Relaxed crystal structures

BeCoCr4O8 (F-43m), relaxed in r2SCAN+U:
{"group": "F-43m", "cell": {"a": 8.145}, "sites": [["Be", "4a", 0, 0, 0], ["Co", "4c", 0.25, 0.25, 0.25], ["Cr", "16e", 0.626, 0.626, 0.626], ["O", "16e", 0.3867, 0.3867, 0.3867], ["O", "16e", 0.8751, 0.8751, 0.8751]]}

CoMnCr4O8 (F-43m), relaxed in r2SCAN+U:
{"group": "F-43m", "cell": {"a": 8.401}, "sites": [["Mn", "4a", 0, 0, 0], ["Co", "4c", 0.25, 0.25, 0.25], ["Cr", "16e", 0.6251, 0.6251, 0.6251], ["O", "16e", 0.387, 0.387, 0.387], ["O", "16e", 0.861, 0.861, 0.861]]}

MgCoMo4O8 (F-43m), relaxed in r2SCAN+U:
{"group": "F-43m", "cell": {"a": 8.784}, "sites": [["Mg", "4a", 0, 0, 0], ["Co", "4c", 0.25, 0.25, 0.25], ["Mo", "16e", 0.6252, 0.6252, 0.6252], ["O", "16e", 0.3814, 0.3814, 0.3814], ["O", "16e", 0.8691, 0.8691, 0.8691]]}

MgCoMo4O8 (F-43m), relaxed in r2SCAN:
{"group": "F-43m", "cell": {"a": 8.541}, "sites": [["Mg", "4a", 0, 0, 0], ["Co", "4c", 0.25, 0.25, 0.25], ["Mo", "16e", 0.6098, 0.6098, 0.6098], ["O", "16e", 0.3721, 0.3721, 0.3721], ["O", "16e", 0.8647, 0.8647, 0.8647]]}

Ni4CoGeO8 (F-43m), relaxed in r2SCAN+U:
{"group": "F-43m", "cell": {"a": 8.218}, "sites": [["Ge", "4a", 0, 0, 0], ["Co", "4c", 0.25, 0.25, 0.25], ["Ni", "16e", 0.6238, 0.6238, 0.6238], ["O", "16e", 0.3778, 0.3778, 0.3778], ["O", "16e", 0.8748, 0.8748, 0.8748]]}
